Relaxed structures from a DFT study of the Σ17 (410)[001] symmetric tilt grain boundary in fluorite NiSi2

They can include metastable forms and reference structures, such as a clean host or a free molecule. Learned potentials proposed many of the starting structures, and made any amorphous part.

One form of the boundary (76 Ni and 152 Si atoms), relaxed in r2SCAN:
228
Lattice="10.7722 0 0 -2.693 11.1037 0 0 0 25.2171" pbc="T T T"
Ni 1.349 6.93 0.233
Ni 6.732 6.924 0.227
Si -0.01 0.065 0.558
Si 2.71 0.054 0.563
Si 5.377 0.054 0.564
Si 8.085 0.064 0.559
Ni 9.428 4.298 0.819
Ni 4.04 4.273 0.902
Si 8.073 8.586 1.147
Si 0.005 8.59 1.152
Si 2.701 8.569 1.176
Si 5.384 8.566 1.17
Ni 1.363 1.63 1.609
Ni 6.718 1.635 1.606
Si -0.035 5.927 1.807
Si 2.71 5.933 1.823
Si 5.372 5.933 1.821
Si 8.117 5.928 1.804
Ni 1.357 10.163 2.182
Ni 6.724 10.163 2.164
Si -0.031 3.33 2.549
Si 8.111 3.331 2.545
Si 2.67 3.322 2.557
Si 5.413 3.324 2.555
Ni -1.346 7.639 2.727
Ni 4.042 7.589 2.778
Si 0.013 0.631 3.228
Si 2.692 0.631 3.233
Si 5.399 0.627 3.237
Si 8.058 0.628 3.233
Ni 1.327 5.017 3.397
Ni 6.757 5.019 3.393
Si -0.002 9.214 3.839
Si 5.38 9.21 3.848
Si 8.084 9.227 3.833
Si 2.697 9.197 3.854
Ni 9.421 2.228 4.074
Ni 4.046 2.294 4.141
Si 0.062 6.705 4.305
Si 8.015 6.71 4.303
Si 2.654 6.634 4.372
Si 5.429 6.634 4.371
Ni -1.339 10.696 4.946
Ni 4.031 10.685 4.961
Si 2.59 4.004 5.092
Si 5.487 4.005 5.085
Ni 1.338 8.314 5.483
Ni 6.741 8.323 5.471
Si 2.486 1.512 5.649
Si 0.195 1.646 5.61
Si 7.885 1.633 5.619
Ni -1.35 5.592 5.625
Si 5.594 1.506 5.658
Ni 4.041 5.581 5.79
Si 0.455 4.357 6.09
Si 7.62 4.353 6.087
Ni 4.035 2.95 6.81
Ni 9.425 3.066 6.75
Si 0.016 6.982 6.822
Si 8.062 6.99 6.818
Si 2.677 7.042 6.866
Si 5.4 7.051 6.862
Si -0.049 9.708 6.925
Si 2.73 9.702 6.917
Si 5.346 9.691 6.907
Si 8.13 9.696 6.918
Si 0.007 1.237 7.926
Si 8.088 1.253 7.937
Ni 1.353 5.492 7.894
Ni 6.723 5.499 7.889
Si 2.698 1.272 7.968
Si 5.366 1.284 7.976
Ni -1.344 8.139 8.277
Ni 4.035 8.195 8.316
Si -0.022 3.813 8.609
Si 2.748 3.837 8.59
Si 5.327 3.844 8.587
Si 8.099 3.819 8.607
Ni 6.736 10.676 8.74
Ni 1.342 10.694 8.766
Si -0.031 6.51 9.36
Si 2.734 6.514 9.364
Si 5.342 6.514 9.364
Si 8.109 6.509 9.359
Ni 1.334 2.176 9.588
Ni 6.742 2.183 9.585
Si 0.016 9.103 9.867
Si 2.673 9.124 9.889
Si 5.402 9.123 9.886
Si 8.063 9.101 9.862
Ni 4.039 4.822 10.304
Ni 9.424 4.805 10.264
Si -0.01 0.519 10.503
Si 2.692 0.533 10.519
Si 5.38 0.543 10.514
Si 8.093 0.529 10.498
Ni 1.353 7.499 10.958
Ni 6.724 7.5 10.958
Si 0.012 3.187 11.203
Si 2.675 3.191 11.192
Si 5.402 3.19 11.193
Si 8.065 3.186 11.204
Ni -1.348 10.034 11.553
Ni 4.039 10.067 11.555
Si 0.01 5.819 11.86
Si 2.687 5.829 11.894
Si 5.39 5.827 11.896
Si 8.066 5.816 11.862
Ni 4.039 1.539 12.13
Ni 9.425 1.522 12.117
Si 0.009 8.456 12.58
Si 2.695 8.472 12.561
Si 5.384 8.472 12.563
Si 8.066 8.456 12.582
Ni 1.347 4.18 12.836
Ni 6.73 4.173 12.842
Si -0.005 11.04 13.167
Si 5.369 11.049 13.171
Si 8.089 11.039 13.167
Si 2.702 11.05 13.173
Ni -1.349 6.806 13.428
Ni 4.039 6.831 13.511
Si 0.006 2.518 13.756
Si 2.695 2.538 13.779
Si 5.379 2.535 13.785
Si 8.074 2.514 13.76
Ni 1.361 9.469 14.215
Ni 6.716 9.473 14.217
Si -0.038 5.175 14.413
Si 2.707 5.17 14.43
Si 5.369 5.171 14.432
Si 8.114 5.176 14.416
Ni 1.355 0.941 14.773
Ni 6.723 0.941 14.791
Si -0.032 7.773 15.154
Si 2.667 7.78 15.164
Si 5.409 7.781 15.166
Si 8.11 7.773 15.158
Ni 9.425 3.465 15.335
Ni 4.037 3.514 15.386
Si 0.021 10.476 15.842
Si 2.68 10.477 15.846
Si 5.387 10.473 15.841
Si 8.066 10.472 15.837
Ni 1.322 6.085 16.002
Ni 6.752 6.086 16.005
Si -0.004 1.877 16.441
Si 8.081 1.889 16.448
Si 2.699 1.894 16.457
Si 5.382 1.907 16.463
Ni 4.033 8.809 16.749
Ni -1.342 8.875 16.683
Si 0.064 4.394 16.912
Si 8.017 4.399 16.913
Si 2.65 4.47 16.979
Si 5.426 4.47 16.98
Ni 4.048 0.419 17.569
Ni 9.418 0.408 17.554
Si 2.592 7.099 17.694
Si 5.489 7.1 17.701
Ni 1.338 2.781 18.08
Ni 6.741 2.79 18.092
Ni 9.429 5.512 18.234
Si 0.194 9.471 18.228
Si 7.884 9.457 18.218
Si 2.485 9.598 18.267
Si 5.593 9.592 18.257
Ni 4.038 5.523 18.398
Si 7.624 6.747 18.698
Si 0.459 6.75 18.696
Si 0.017 4.114 19.427
Si 8.063 4.122 19.43
Ni -1.346 8.038 19.359
Ni 4.044 8.154 19.418
Si -0.051 1.408 19.527
Si 2.733 1.413 19.515
Si 5.349 1.402 19.525
Si 8.128 1.396 19.534
Si 2.679 4.053 19.471
Si 5.403 4.062 19.475
Ni 1.356 5.604 20.497
Ni 6.726 5.612 20.502
Si -0.009 9.851 20.545
Si 8.073 9.867 20.534
Si 2.713 9.82 20.584
Si 5.381 9.832 20.576
Ni 4.044 2.909 20.925
Ni 9.424 2.965 20.886
Si -0.02 7.284 21.216
Si 2.752 7.26 21.195
Si 5.331 7.266 21.199
Si 8.102 7.29 21.218
Ni 1.343 0.428 21.348
Ni 6.737 0.41 21.375
Si -0.03 4.594 21.968
Si 2.737 4.589 21.972
Si 5.345 4.589 21.973
Si 8.11 4.594 21.968
Ni 1.337 8.921 22.194
Ni 6.745 8.927 22.197
Si 0.016 2.003 22.471
Si 2.677 1.981 22.494
Si 5.406 1.979 22.498
Si 8.063 2.001 22.475
Ni -1.344 6.299 22.872
Ni 4.04 6.281 22.913
Si -0.014 10.575 23.106
Si 2.7 10.561 23.122
Si 5.387 10.57 23.128
Si 8.089 10.584 23.111
Ni 1.355 3.604 23.566
Ni 6.726 3.605 23.566
Si 0.014 7.918 23.812
Si 2.677 7.914 23.801
Si 5.404 7.913 23.801
Si 8.067 7.917 23.811
Ni 4.041 1.037 24.163
Ni 9.427 1.069 24.161
Si 0.013 5.287 24.47
Si 2.689 5.277 24.504
Si 5.392 5.275 24.502
Si 8.07 5.285 24.469
Ni -1.346 9.582 24.726
Ni 4.041 9.565 24.738
Si 0.013 2.648 25.191
Si 2.695 2.632 25.172
Si 5.385 2.631 25.17
Si 8.07 2.648 25.189

The cleaved cell (38 Ni and 76 Si atoms), relaxed in r2SCAN:
114
Lattice="5.3861 0 0 -2.693 11.1037 0 0 0 38.6409" pbc="T T F"
Si 1.461 2.87 7.083
Si 3.924 2.871 7.083
Ni 2.69 6.942 7.093
Si -1.238 5.307 7.508
Si 1.233 5.306 7.508
Ni 0 1.299 8
Si -1.26 8.226 8.198
Si 1.254 8.227 8.196
Ni 2.69 3.854 8.845
Si -1.276 10.715 8.752
Si 1.274 10.716 8.751
Ni -0.003 6.475 9.34
Si 1.335 2.203 9.605
Si 4.049 2.205 9.601
Ni 2.69 9.138 9.946
Si 1.326 4.875 10.275
Si 4.054 4.875 10.276
Ni 2.696 0.586 10.579
Si -1.365 7.501 10.849
Si 1.358 7.501 10.85
Ni -0.004 3.207 11.255
Si -1.374 10.114 11.519
Si 1.374 10.111 11.526
Ni 2.69 5.873 11.883
Si 1.363 1.586 12.196
Si 4.022 1.585 12.199
Ni -0.004 8.508 12.507
Si 1.357 4.224 12.82
Si 4.019 4.222 12.819
Ni -2.686 11.098 13.189
Si -1.339 6.869 13.44
Si 1.325 6.865 13.435
Ni 2.686 2.6 13.827
Si -1.327 9.499 14.163
Si 1.329 9.496 14.163
Ni -0.008 5.212 14.406
Si 1.327 0.984 14.843
Si 4.065 0.992 14.807
Ni 2.684 7.846 15.024
Si 1.303 3.565 15.435
Si 4.063 3.567 15.441
Ni 0.021 10.531 15.798
Si -1.387 6.216 15.981
Si 1.346 6.235 15.99
Ni -0.012 1.942 16.478
Si -1.363 8.864 16.725
Si 1.381 8.821 16.762
Ni 2.672 4.512 17.003
Si 4.02 0.345 17.54
Ni -0.057 7.216 17.531
Si 1.413 0.351 17.635
Si 1.392 2.86 18.15
Si 3.997 2.873 18.149
Ni 2.747 9.784 18.313
Si -1.313 5.58 18.435
Si 1.287 5.625 18.435
Ni 2.712 1.425 19.579
Ni 0.011 3.964 19.576
Si -0.91 8.598 19.557
Si 0.895 10.161 19.571
Si -1.312 5.585 20.707
Si 1.292 5.625 20.707
Ni 2.751 9.783 20.826
Si 1.389 2.858 21.004
Si 4.004 2.871 21.007
Si 1.416 0.357 21.501
Si 4.027 0.354 21.596
Ni -0.051 7.223 21.606
Ni 2.676 4.505 22.138
Si 1.38 8.83 22.379
Si -1.352 8.873 22.413
Ni -0.007 1.94 22.691
Si 1.353 6.235 23.143
Si -1.385 6.215 23.151
Ni 0.025 10.558 23.326
Si 1.312 3.566 23.715
Si 4.062 3.568 23.709
Ni 2.69 7.845 24.108
Si 1.332 0.984 24.329
Si 4.069 0.992 24.364
Ni -0.003 5.214 24.723
Si -1.329 9.517 24.952
Si 1.342 9.515 24.951
Ni 2.69 2.604 25.324
Si -1.342 6.859 25.69
Si 1.339 6.855 25.695
Ni -2.681 11.089 25.988
Si 1.342 4.207 26.322
Si 4.043 4.205 26.324
Ni 0.002 8.537 26.56
Si 1.361 1.604 26.972
Si 4.033 1.604 26.969
Ni 2.694 5.826 27.259
Si -1.343 10.115 27.634
Si 1.354 10.114 27.628
Ni 0 3.199 27.924
Si -1.362 7.519 28.188
Si 1.366 7.518 28.188
Ni 2.701 0.631 28.54
Si 1.341 4.844 28.9
Si 4.047 4.843 28.9
Ni 2.695 9.091 29.183
Ni 0.001 6.519 29.625
Si 1.392 2.281 29.664
Si 4.001 2.282 29.67
Si -1.336 10.74 30.264
Si 1.345 10.742 30.265
Ni 2.694 4.009 30.517
Ni 0.006 1.228 31.032
Si -1.437 7.955 30.978
Si 1.443 7.952 30.98
Si -1.223 5.556 31.416
Si 1.223 5.553 31.416
Ni 0.005 9.537 31.558
